Relaxed surfaces of SbTa17N30 (Amm2)

Miller indices refer to the conventional cell with roughly a = 10.3 Å, b = 11.6 Å, c = 10.2 Å. A slab's termination, or an adsorbate's site, needn't be the most stable one. Unless it was free, the lattice is the bulk crystal's, which may come from another functional.

A (031) slab (90 N, 3 Sb and 51 Ta atoms), relaxed in r2SCAN with the first 48 atoms held:
144
Lattice="10.3352 0 0 0 16.4737 0 0 0 24.373" pbc="T T F"
N 3.363 1.548 11.074
N 6.972 1.548 11.074
N 3.343 7.036 11.074
N 6.993 7.036 11.074
N 3.363 12.53 11.072
N 6.972 12.53 11.072
N 0 0.905 11.286
N 0 6.324 11.342
N 0 11.906 11.337
Ta 5.168 0.474 11.47
Ta 5.168 5.975 11.473
Ta 5.168 11.461 11.482
Ta 1.945 5.388 11.694
Ta 8.39 5.388 11.694
Ta 1.984 10.866 11.702
Ta 8.351 10.866 11.702
Ta 1.984 16.356 11.697
Ta 8.351 16.356 11.697
N 3.819 4.539 12.014
N 6.516 4.539 12.014
N 3.811 10.022 12.013
N 6.524 10.022 12.013
N 3.811 15.516 12.02
N 6.524 15.516 12.02
N 1.364 14.62 12.345
N 8.971 14.62 12.345
N 1.416 3.638 12.353
N 8.919 3.638 12.353
N 1.364 9.134 12.359
N 8.971 9.134 12.359
Ta 3.249 2.817 12.662
Ta 7.086 2.817 12.662
Ta 3.196 8.289 12.672
Ta 7.139 8.289 12.672
Ta 3.196 13.778 12.668
Ta 7.139 13.778 12.668
Sb 0 2.268 12.869
Ta 0 7.722 12.894
Ta 0 13.206 12.875
N 5.168 1.79 13.049
N 5.168 7.296 13.04
N 5.168 12.789 13.046
N 1.773 1.119 13.301
N 8.562 1.119 13.301
N 1.818 6.627 13.301
N 8.517 6.627 13.301
N 1.818 12.115 13.291
N 8.517 12.115 13.291
N 3.364 5.516 7.44
N 6.971 5.516 7.44
N 3.35 0.029 7.451
N 6.985 0.029 7.451
N 3.372 11.001 7.451
N 6.963 11.001 7.451
N 0 10.27 7.721
N 0 4.842 7.768
N 0 15.81 7.755
Ta 5.168 4.682 7.978
Ta 5.168 10.159 7.98
Ta 5.168 15.675 7.965
Ta 1.954 4.156 8.145
Ta 8.382 4.156 8.145
Ta 1.926 15.15 8.143
Ta 8.409 15.15 8.143
Ta 1.959 9.648 8.152
Ta 8.376 9.648 8.152
N 3.834 8.603 8.343
N 6.501 8.603 8.343
N 3.864 14.105 8.333
N 6.472 14.105 8.333
N 3.842 3.119 8.351
N 6.493 3.119 8.351
N 1.373 2.224 8.641
N 8.962 2.224 8.641
N 1.368 7.696 8.641
N 8.968 7.696 8.641
N 1.445 13.208 8.628
N 8.89 13.208 8.628
Ta 3.19 1.457 8.961
Ta 7.145 1.457 8.961
Ta 3.184 6.938 8.955
Ta 7.152 6.938 8.955
Ta 3.244 12.448 8.954
Ta 7.091 12.448 8.954
Ta 0 0.889 9.216
Ta 0 6.342 9.195
Sb 0 11.903 9.157
N 5.168 0.356 9.462
N 5.168 5.85 9.463
N 5.168 11.319 9.474
N 1.843 5.174 9.697
N 8.492 5.174 9.697
N 1.825 10.669 9.716
N 8.51 10.669 9.716
N 1.824 16.159 9.707
N 8.511 16.159 9.707
N 3.336 2.999 14.663
N 6.999 2.999 14.663
N 3.365 8.499 14.654
N 6.97 8.499 14.654
N 3.325 13.978 14.664
N 7.011 13.978 14.664
N 0 2.392 14.898
N 0 7.779 14.9
N 0 13.307 14.91
Ta 5.168 7.286 15.141
Ta 5.168 12.807 15.148
Ta 5.168 1.835 15.168
Ta 1.98 1.236 15.421
Ta 8.355 1.236 15.421
Ta 1.955 6.727 15.395
Ta 8.38 6.727 15.395
Ta 1.977 12.247 15.408
Ta 8.358 12.247 15.408
N 3.797 0.47 15.715
N 6.539 0.47 15.715
N 3.79 5.956 15.701
N 6.545 5.956 15.701
N 3.792 11.445 15.681
N 6.543 11.445 15.681
N 1.334 5.063 16.038
N 9.001 5.063 16.038
N 1.328 16.047 16.038
N 9.008 16.047 16.038
N 1.381 10.592 16.102
N 8.955 10.592 16.102
Ta 3.214 4.022 16.217
Ta 7.121 4.022 16.217
Ta 3.282 9.507 16.219
Ta 7.053 9.507 16.219
Ta 3.221 15.011 16.216
Ta 7.114 15.011 16.216
Ta 0 3.521 16.398
Sb 0 9.128 16.411
Ta 0 14.492 16.395
N 5.168 3.335 16.599
N 5.168 8.8 16.636
N 5.168 14.323 16.587
N 1.811 2.657 16.921
N 8.524 2.657 16.921
N 1.847 8.174 16.898
N 8.488 8.174 16.898
N 1.813 13.656 16.922
N 8.523 13.656 16.922

A (010) slab (60 N, 2 Sb and 34 Ta atoms), relaxed in r2SCAN:
96
Lattice="10.2781 0 0 0 10.3352 0 0 0 24.6293" pbc="T T F"
N 9.857 3.797 7.335
N 9.857 6.538 7.335
N 0.436 1.362 7.44
N 7.244 3.434 7.446
N 7.244 6.902 7.446
N 0.436 8.973 7.44
N 8.024 0 7.477
N 3.039 1.757 7.457
N 2.266 5.168 7.505
N 3.039 8.578 7.457
Ta 8.852 1.987 7.627
Ta 1.429 3.19 7.6
Ta 8.328 5.168 7.624
Ta 1.429 7.145 7.6
Ta 8.852 8.349 7.627
Ta 1.97 0 7.669
Sb 7.061 0 9.294
N 5.654 1.44 9.341
Ta 3.749 1.966 9.304
Ta 6.528 3.276 9.296
N 4.625 3.804 9.297
Ta 3.11 5.168 9.303
N 4.625 6.531 9.297
Ta 6.528 7.06 9.296
Ta 3.749 8.37 9.304
N 5.654 8.895 9.341
N 1.924 3.296 9.436
N 1.924 7.04 9.436
N 2.6 0 9.481
N 8.381 1.964 9.454
N 7.732 5.168 9.456
N 8.381 8.372 9.454
N 7.817 0 11.247
N 3.149 1.796 11.332
N 7.114 3.396 11.324
N 2.419 5.168 11.292
N 7.114 6.939 11.324
N 3.149 8.539 11.332
N 0.471 1.358 11.431
Ta 8.921 2.005 11.409
Ta 1.377 3.195 11.419
N 9.815 3.818 11.44
Ta 8.282 5.168 11.446
N 9.815 6.518 11.44
Ta 1.377 7.14 11.419
Ta 8.921 8.33 11.409
N 0.471 8.977 11.431
Ta 1.977 0 11.45
Ta 7.116 0 13.179
N 5.61 1.358 13.199
Ta 3.782 2.005 13.22
Ta 6.516 3.195 13.21
N 4.676 3.818 13.189
Ta 3.143 5.168 13.183
N 4.676 6.518 13.189
Ta 6.516 7.14 13.21
Ta 3.782 8.33 13.22
N 5.61 8.977 13.199
N 8.288 1.796 13.297
N 1.975 3.396 13.306
N 7.558 5.168 13.337
N 1.975 6.939 13.306
N 8.288 8.539 13.297
N 2.678 0 13.382
N 7.739 0 15.148
N 3.242 1.964 15.175
N 7.063 3.296 15.193
N 2.593 5.168 15.174
N 7.063 7.04 15.193
N 3.242 8.372 15.175
Sb 1.922 0 15.336
N 0.515 1.44 15.288
Ta 8.888 1.966 15.325
Ta 1.389 3.276 15.333
N 9.764 3.804 15.332
Ta 8.249 5.168 15.326
N 9.764 6.531 15.332
Ta 1.389 7.06 15.333
Ta 8.888 8.37 15.325
N 0.515 8.895 15.288
Ta 7.109 0 16.96
Ta 3.713 1.987 17.002
Ta 6.568 3.19 17.029
Ta 3.189 5.168 17.005
Ta 6.568 7.145 17.029
Ta 3.713 8.349 17.002
N 7.405 5.168 17.125
N 2.885 0 17.152
N 5.575 1.362 17.19
N 8.178 1.757 17.172
N 2.105 3.434 17.184
N 2.105 6.902 17.184
N 8.178 8.578 17.172
N 5.575 8.973 17.19
N 4.718 3.797 17.294
N 4.718 6.538 17.294

A (302) slab (120 N, 4 Sb and 68 Ta atoms), relaxed in r2SCAN with the first 83 atoms held:
192
Lattice="11.6093 0 0 5.8046 18.5608 0 0 0 26.0579" pbc="T T F"
N 1.931 4 10.93
N 5.805 4.01 10.933
N 9.678 4 10.93
N 9.669 12.142 11.138
N 13.549 12.142 11.138
Ta 1.942 6.03 11.203
Ta 5.805 6.036 11.198
Ta 9.668 6.03 11.203
N 5.805 12.154 11.183
Ta 3.867 11.544 11.339
Ta 7.742 11.544 11.339
N 7.745 18.435 11.296
N 11.609 18.398 11.268
N 15.474 18.435 11.296
Ta 11.609 11.579 11.363
Ta 1.937 2.118 11.451
Ta 9.672 2.118 11.451
Ta 5.805 2.165 11.483
Ta 5.805 18.013 11.732
Ta 11.609 8.571 11.809
Ta 9.672 18.022 11.773
Ta 13.547 18.022 11.773
N 3.871 1.707 11.928
N 7.738 1.707 11.928
N 11.609 1.693 11.912
Ta 3.867 8.582 11.865
Ta 7.742 8.582 11.865
Ta 9.664 14.125 11.997
Ta 13.554 14.125 11.997
Sb 5.805 14.161 11.973
N 5.805 7.994 12.083
N 9.676 7.986 12.064
N 13.543 7.986 12.064
N 9.667 16.139 12.29
N 13.552 16.139 12.29
N 5.805 16.166 12.334
N 11.609 13.492 12.421
N 7.767 13.564 12.373
N 15.452 13.564 12.373
N 11.609 10.32 12.843
N 3.862 10.35 12.885
N 7.747 10.35 12.885
N 1.931 5.511 13.183
N 5.805 5.512 13.173
N 9.678 5.511 13.183
N 1.932 2.336 13.679
N 5.805 2.321 13.688
N 9.678 2.336 13.679
N 5.805 18.303 13.794
N 9.678 18.292 13.792
N 13.54 18.292 13.792
N 3.865 7.874 13.999
N 7.745 7.874 13.999
N 11.609 7.885 14.045
Ta 3.863 1.761 14.064
Ta 7.746 1.761 14.064
Ta 11.609 1.767 14.06
N 5.805 14.129 14.129
Ta 5.805 7.31 14.224
Ta 9.672 7.276 14.2
Ta 13.547 7.276 14.2
N 9.669 14.167 14.158
N 13.549 14.167 14.158
Ta 9.672 16.41 14.313
Ta 13.547 16.41 14.313
Ta 5.805 16.457 14.345
Ta 11.609 13.744 14.594
Ta 7.742 13.754 14.634
Ta 15.476 13.754 14.634
Ta 1.937 4.313 14.727
Ta 5.805 4.302 14.671
Ta 9.672 4.313 14.727
Sb 11.609 9.892 14.835
N 7.738 16 14.789
N 11.609 15.985 14.774
N 15.48 16 14.789
N 3.871 3.717 14.925
N 7.738 3.717 14.925
N 11.609 3.726 14.944
Ta 3.859 9.856 14.859
Ta 7.75 9.856 14.859
N 3.862 11.87 15.151
N 7.747 11.87 15.151
N 5.805 14.083 7.487
N 9.658 14.091 7.517
N 13.56 14.091 7.517
N 3.857 8.157 7.955
N 7.752 8.157 7.955
N 11.609 8.16 7.965
N 5.805 10.658 8.056
N 9.683 10.7 8.062
N 13.535 10.7 8.062
N 3.865 4.262 8.326
N 7.744 4.262 8.326
N 11.609 4.264 8.326
N 7.72 16.538 8.27
N 11.609 16.502 8.25
N 15.498 16.538 8.27
Ta 3.871 10.085 8.425
Ta 7.739 10.085 8.425
Ta 11.609 10.088 8.421
Ta 5.805 15.687 8.48
Ta 9.619 15.696 8.498
Ta 13.599 15.696 8.498
Ta 3.868 6.467 8.737
Ta 7.742 6.467 8.737
Ta 11.609 6.463 8.74
Ta 5.805 12.737 8.834
Ta 1.934 3.814 8.935
Ta 5.805 3.817 8.932
Ta 9.676 3.814 8.935
Ta 9.67 12.742 8.877
Ta 13.549 12.742 8.877
N 1.935 6 9.099
N 5.805 5.994 9.089
N 9.675 6 9.099
N 3.873 12.193 9.236
N 7.736 12.193 9.236
Sb 11.609 18.316 9.209
N 1.92 1.843 9.304
N 9.689 1.843 9.304
N 5.805 1.873 9.34
N 11.609 12.222 9.27
Ta 7.737 18.335 9.294
Ta 15.481 18.335 9.294
N 5.805 17.867 9.638
N 9.642 17.911 9.578
N 13.577 17.911 9.578
N 5.805 14.54 9.993
N 9.647 14.617 10.069
N 13.572 14.617 10.069
N 3.884 9.733 10.348
N 7.725 9.733 10.348
N 11.609 9.743 10.343
N 3.873 6.606 10.798
N 7.736 6.606 10.798
N 11.609 6.587 10.801
N 5.805 9.235 15.277
N 9.652 9.295 15.259
N 13.567 9.295 15.259
N 11.609 11.917 15.272
N 1.943 6.129 15.715
N 5.805 6.099 15.685
N 9.666 6.129 15.715
N 3.888 1.235 15.989
N 7.722 1.235 15.989
N 11.609 1.257 15.994
N 5.805 16.486 16.476
N 9.676 16.506 16.457
N 13.542 16.506 16.457
N 1.941 3.648 16.825
N 9.668 3.648 16.825
N 7.752 14.022 16.758
N 11.609 14.043 16.847
N 15.467 14.022 16.758
Ta 7.744 16.105 16.776
Ta 11.609 16.1 16.776
Ta 15.474 16.105 16.776
N 5.805 3.657 16.861
N 11.609 9.835 16.95
N 3.861 9.885 16.969
N 7.748 9.885 16.969
Ta 3.871 12.051 17.148
Ta 7.738 12.051 17.148
Ta 3.856 3.062 17.159
Ta 7.753 3.062 17.159
Ta 11.609 3.128 17.201
Ta 11.609 12.103 17.231
Ta 5.805 9.412 17.326
Ta 9.671 9.431 17.361
Ta 13.548 9.431 17.361
Ta 3.871 0.137 17.563
Ta 7.738 0.137 17.563
Ta 11.609 0.174 17.564
Ta 1.92 5.831 17.647
Ta 9.689 5.831 17.647
Sb 5.805 5.74 17.684
N 5.805 11.657 17.732
N 9.681 11.583 17.813
N 13.538 11.583 17.813
N 7.735 17.883 17.774
N 11.609 17.865 17.797
N 15.483 17.883 17.774
N 3.82 5.127 17.976
N 7.79 5.127 17.976
N 11.609 5.181 17.993
N 9.651 7.721 18.141
N 13.567 7.721 18.141
N 5.805 7.754 18.067
N 3.848 1.732 18.539
N 7.761 1.732 18.539
N 11.609 1.772 18.55

A (101) slab (90 N, 3 Sb and 51 Ta atoms), relaxed in r2SCAN with the first 54 atoms held:
144
Lattice="11.6093 0 0 0 14.5758 0 0 0 26.1115" pbc="T T F"
N 1.94 10.013 11.114
N 5.805 9.971 11.094
N 9.669 10.013 11.114
N 0 11.918 11.361
N 3.871 11.935 11.374
N 7.738 11.935 11.374
Ta 0 9.685 11.624
Ta 3.867 9.702 11.663
Ta 7.742 9.702 11.663
N 5.805 1.334 11.848
N 1.931 1.335 11.858
N 9.678 1.335 11.858
N 0 3.832 12.237
N 3.865 3.812 12.195
N 7.745 3.812 12.195
Ta 1.937 3.265 12.509
Ta 5.805 3.303 12.526
Ta 9.672 3.265 12.509
N 3.862 7.956 12.54
N 7.747 7.956 12.54
Ta 3.859 5.925 12.648
Ta 7.75 5.925 12.648
Sb 0 5.955 12.617
N 0 7.992 12.577
N 1.932 12.894 12.968
N 5.805 12.882 12.98
N 9.678 12.894 12.968
N 1.962 5.449 13.126
N 9.647 5.449 13.126
N 5.805 5.387 13.188
Ta 0 12.412 13.453
Ta 3.863 12.407 13.458
Ta 7.746 12.407 13.458
Ta 5.805 0.442 13.554
Ta 1.937 0.464 13.607
Ta 9.672 0.464 13.607
N 0 10.374 13.59
N 3.874 10.363 13.589
N 7.735 10.363 13.589
N 0 14.506 13.935
N 3.871 14.494 13.919
N 7.738 14.494 13.919
N 5.805 2.36 14.224
N 1.942 2.398 14.259
N 9.667 2.398 14.259
Ta 3.867 8.62 14.47
Ta 7.742 8.62 14.47
Ta 0 8.673 14.492
N 0 6.347 14.738
N 3.865 6.39 14.758
N 7.745 6.39 14.758
N 1.934 8.311 15.018
N 5.805 8.294 15.005
N 9.676 8.311 15.018
N 0 13.292 7.341
N 3.874 13.286 7.327
N 7.736 13.286 7.327
Ta 1.938 13.091 7.888
Ta 5.805 13.088 7.894
Ta 9.672 13.091 7.888
N 0 5.012 8.196
N 3.864 5.017 8.219
N 7.745 5.017 8.219
N 5.805 7.479 8.45
N 1.915 7.512 8.451
N 9.694 7.512 8.451
N 1.914 11.363 8.773
N 9.695 11.363 8.773
Ta 0 6.797 8.865
Ta 3.804 6.795 8.872
Ta 7.805 6.795 8.872
N 5.805 11.4 8.855
Sb 5.805 9.392 9.117
Ta 1.934 9.444 9.201
Ta 9.675 9.444 9.201
N 0 1.819 9.419
N 3.869 1.847 9.426
N 7.74 1.847 9.426
N 3.839 9.027 9.587
N 7.77 9.027 9.587
N 0 8.989 9.655
N 1.946 13.904 9.697
N 5.805 13.914 9.697
N 9.663 13.904 9.697
Ta 0 4.016 9.784
Ta 3.867 4.037 9.832
Ta 7.743 4.037 9.832
Ta 1.937 1.479 9.938
Ta 5.805 1.483 9.938
Ta 9.672 1.479 9.938
N 1.931 3.524 10.281
N 5.805 3.546 10.282
N 9.678 3.524 10.281
N 0 5.942 10.582
N 3.826 6.016 10.628
N 7.783 6.016 10.628
Ta 1.94 12.271 10.791
Ta 5.805 12.266 10.786
Ta 9.67 12.271 10.791
Ta 5.805 6.044 15.303
Ta 1.941 6.06 15.363
Ta 9.669 6.06 15.363
N 0 12.301 15.481
N 3.879 12.273 15.478
N 7.73 12.273 15.478
N 1.943 0.211 15.844
N 5.805 0.184 15.845
N 9.666 0.211 15.844
Ta 1.927 2.275 16.173
Sb 5.805 2.311 16.225
Ta 9.682 2.275 16.173
Ta 3.881 14.222 16.266
Ta 7.729 14.222 16.266
Ta 0 14.272 16.288
N 1.949 4.402 16.439
N 5.805 4.439 16.436
N 9.66 4.402 16.439
N 0 9.279 16.52
N 3.869 9.273 16.499
N 7.74 9.273 16.499
N 0 1.904 16.68
N 3.85 1.862 16.686
N 7.759 1.862 16.686
Ta 1.938 8.883 16.918
Ta 5.805 8.88 16.911
Ta 9.671 8.883 16.918
Ta 0 11.508 17.241
Ta 3.872 11.486 17.246
Ta 7.738 11.486 17.246
N 1.931 6.943 17.337
N 9.678 6.943 17.337
N 5.805 6.97 17.369
N 1.932 10.791 17.65
N 5.805 10.781 17.662
N 9.678 10.791 17.65
N 0 13.291 17.892
N 3.862 13.26 17.889
N 7.747 13.26 17.889
Ta 1.938 5.221 18.247
Ta 9.671 5.221 18.247
Ta 5.805 5.259 18.255
N 0 5.038 18.799
N 3.869 5.052 18.808
N 7.74 5.052 18.808

A (010) slab (120 N, 4 Sb and 68 Ta atoms), relaxed in r2SCAN:
192
Lattice="10.3352 0 0 0 20.5562 0 0 0 26.5093" pbc="T T F"
N 1.481 20.141 7.146
N 8.854 20.141 7.146
N 3.799 0.43 7.415
N 6.536 0.43 7.415
N 3.381 3.022 7.424
N 6.954 3.022 7.424
N 1.805 17.57 7.42
N 8.53 17.57 7.42
N 5.168 18.211 7.447
N 0 2.284 7.474
Sb 0 18.768 7.471
Ta 1.958 1.485 7.56
Ta 8.377 1.485 7.56
Ta 5.168 1.937 7.623
Ta 3.284 19.092 7.564
Ta 7.051 19.092 7.564
Ta 0 3.169 9.322
Ta 3.202 3.774 9.297
Ta 7.133 3.774 9.297
N 1.385 4.647 9.285
N 8.95 4.647 9.285
N 3.373 8.149 9.346
N 6.963 8.149 9.346
N 1.799 12.393 9.347
N 8.536 12.393 9.347
N 1.34 14.965 9.319
N 8.995 14.965 9.319
N 3.781 15.907 9.302
N 6.555 15.907 9.302
Ta 1.947 16.8 9.273
Ta 8.388 16.8 9.273
Ta 5.168 17.377 9.34
N 1.831 1.876 9.413
N 8.504 1.876 9.413
N 5.168 2.545 9.431
N 3.839 5.584 9.354
N 6.496 5.584 9.354
N 0 7.353 9.428
N 5.168 13.19 9.436
N 0 17.972 9.4
N 3.35 18.657 9.413
N 6.985 18.657 9.413
Ta 1.972 6.582 9.509
Ta 8.363 6.582 9.509
Ta 5.168 7.155 9.526
Ta 0 13.417 9.491
Ta 3.187 13.975 9.511
Ta 7.148 13.975 9.511
Ta 3.204 8.91 11.244
Ta 7.131 8.91 11.244
N 1.369 9.757 11.201
N 8.967 9.757 11.201
N 3.798 10.783 11.238
N 6.537 10.783 11.238
Ta 1.959 11.648 11.235
Ta 8.377 11.648 11.235
Ta 1.99 1.359 11.348
Ta 8.345 1.359 11.348
N 0 2.498 11.278
N 3.362 3.161 11.303
N 6.973 3.161 11.303
N 1.867 7.073 11.331
N 8.468 7.073 11.331
N 5.168 7.787 11.336
Ta 0 8.251 11.262
Ta 5.168 12.307 11.264
N 0 12.825 11.299
N 3.299 13.466 11.337
N 7.037 13.466 11.337
N 1.819 17.389 11.298
N 8.516 17.389 11.298
N 5.168 18.078 11.308
Ta 0 18.539 11.289
Ta 3.18 19.156 11.347
Ta 7.155 19.156 11.347
N 3.807 0.459 11.411
N 6.528 0.459 11.411
Ta 5.168 1.976 11.352
N 1.359 20.072 11.363
N 8.976 20.072 11.363
N 1.787 2.017 13.255
N 8.548 2.017 13.255
N 5.168 2.745 13.255
Sb 0 3.203 13.255
Ta 3.251 3.746 13.255
Ta 7.084 3.746 13.255
N 1.403 4.684 13.255
N 8.932 4.684 13.255
N 3.816 5.629 13.255
N 6.519 5.629 13.255
Ta 1.993 6.491 13.255
Ta 8.342 6.491 13.255
Ta 5.168 7.15 13.255
N 0 7.581 13.255
N 3.368 8.35 13.255
N 6.967 8.35 13.255
N 1.711 12.153 13.255
N 8.625 12.153 13.255
N 5.168 12.956 13.255
Sb 0 13.444 13.255
Ta 3.229 14.099 13.255
Ta 7.107 14.099 13.255
N 1.414 14.914 13.255
N 8.922 14.914 13.255
N 3.831 15.875 13.255
N 6.504 15.875 13.255
Ta 1.907 16.819 13.255
Ta 8.428 16.819 13.255
Ta 5.168 17.42 13.255
N 0 17.74 13.255
N 3.339 18.504 13.255
N 6.996 18.504 13.255
N 3.807 0.459 15.098
N 6.528 0.459 15.098
N 1.359 20.072 15.146
N 8.976 20.072 15.146
Ta 1.99 1.359 15.161
Ta 8.345 1.359 15.161
Ta 5.168 1.976 15.157
N 0 2.498 15.231
N 3.362 3.161 15.206
N 6.973 3.161 15.206
N 1.867 7.073 15.179
N 8.468 7.073 15.179
N 5.168 7.787 15.173
Ta 0 8.251 15.247
Ta 5.168 12.307 15.245
N 0 12.825 15.21
N 3.299 13.466 15.173
N 7.037 13.466 15.173
N 1.819 17.389 15.212
N 8.516 17.389 15.212
N 5.168 18.078 15.201
Ta 0 18.539 15.22
Ta 3.18 19.156 15.163
Ta 7.155 19.156 15.163
Ta 3.204 8.91 15.265
Ta 7.131 8.91 15.265
N 1.369 9.757 15.309
N 8.967 9.757 15.309
N 3.798 10.783 15.271
N 6.537 10.783 15.271
Ta 1.959 11.648 15.274
Ta 8.377 11.648 15.274
Ta 1.972 6.582 17
Ta 8.363 6.582 17
Ta 5.168 7.155 16.983
Ta 0 13.417 17.018
Ta 3.187 13.975 16.998
Ta 7.148 13.975 16.998
N 1.831 1.876 17.096
N 8.504 1.876 17.096
N 5.168 2.545 17.079
N 0 7.353 17.081
N 5.168 13.19 17.074
N 0 17.972 17.109
N 3.35 18.657 17.097
N 6.985 18.657 17.097
Ta 0 3.169 17.187
Ta 3.202 3.774 17.212
Ta 7.133 3.774 17.212
N 1.385 4.647 17.224
N 8.95 4.647 17.224
N 3.839 5.584 17.156
N 6.496 5.584 17.156
N 3.373 8.149 17.163
N 6.963 8.149 17.163
N 1.799 12.393 17.162
N 8.536 12.393 17.162
N 1.34 14.965 17.19
N 8.995 14.965 17.19
N 3.781 15.907 17.208
N 6.555 15.907 17.208
Ta 1.947 16.8 17.236
Ta 8.388 16.8 17.236
Ta 5.168 17.377 17.17
Ta 1.958 1.485 18.949
Ta 8.377 1.485 18.949
Ta 5.168 1.937 18.886
Ta 3.284 19.092 18.945
Ta 7.051 19.092 18.945
N 0 2.284 19.036
Sb 0 18.768 19.038
N 3.799 0.43 19.094
N 6.536 0.43 19.094
N 3.381 3.022 19.086
N 6.954 3.022 19.086
N 1.805 17.57 19.089
N 8.53 17.57 19.089
N 5.168 18.211 19.062
N 1.481 20.141 19.363
N 8.854 20.141 19.363
